Relaxed point defects in VLi3Zn4S8 (P-4)

Each is one defect in a periodic cell, named by the atoms that it adds and removes. Nearby atoms may have rearranged, and its site needn't be the most stable one. Unless it was free, the lattice is the bulk crystal's, which may come from another functional.

One interstitial Cu atom (CuLi12S32V4Zn16, net moment 1 μB), relaxed in r2SCAN with the lattice free:
65
Lattice="10.9511 0.0068 -0.001 0.0068 10.9199 -0.0018 -16.4174 16.368 10.6696" pbc="T T T"
Li 8.209 8.158 0.017
S 4.159 4.22 1.244
S 1.338 6.61 1.218
S -1.327 9.76 1.215
S 4.146 9.781 1.226
S 6.809 12.127 1.201
S -1.219 4.202 1.291
S 6.826 6.644 1.266
S 1.239 12.183 1.292
Li 0.008 8.179 2.597
Li 5.499 8.175 2.635
Cu 0.015 13.656 2.578
Li 5.476 13.664 2.623
Zn 2.816 5.431 2.722
Zn -2.754 5.469 2.784
Zn -2.759 10.909 2.76
Zn 2.725 10.949 2.823
S -1.376 6.846 3.945
S 1.388 9.524 3.948
S -1.361 12.323 3.921
S 1.385 14.984 3.922
S 4.089 6.822 3.971
S -4.081 9.557 3.975
S 4.126 12.293 3.967
S -4.096 15.002 3.964
Li 0.015 13.658 5.247
Zn -2.734 8.18 5.295
Zn 2.757 8.182 5.299
Zn 0.009 10.809 5.299
Zn -5.463 10.908 5.312
Zn -8.105 13.644 5.31
Zn -2.828 13.662 5.316
Zn -5.465 16.383 5.297
Zn 0.012 16.492 5.284
S -9.599 12.321 6.614
S -1.327 14.982 6.614
S -9.548 17.746 6.633
S -4.075 17.74 6.628
S -6.846 20.468 6.624
S -1.379 20.453 6.631
S -4.092 12.281 6.658
S -6.837 15.011 6.661
Zn -5.472 13.636 7.838
Zn -5.451 19.116 7.77
Zn -10.885 19.15 7.815
Zn -10.983 13.606 7.979
Li -8.211 16.375 7.993
Li -2.72 16.366 7.966
Li -8.203 21.837 7.971
Li -2.707 21.843 7.994
S -9.71 20.51 9.334
S -9.756 15.058 9.429
S -4.287 15.083 9.435
S -12.107 17.685 9.383
S -6.64 17.709 9.387
S -4.272 20.5 9.382
S -12.169 23.145 9.393
S -6.639 23.131 9.427
Li -8.193 19.156 10.626
V -10.919 21.81 10.647
V -10.949 16.387 10.65
V -5.476 16.417 10.66
Li -13.673 19.099 10.667
V -5.447 21.793 10.655
Li -13.666 24.544 10.653
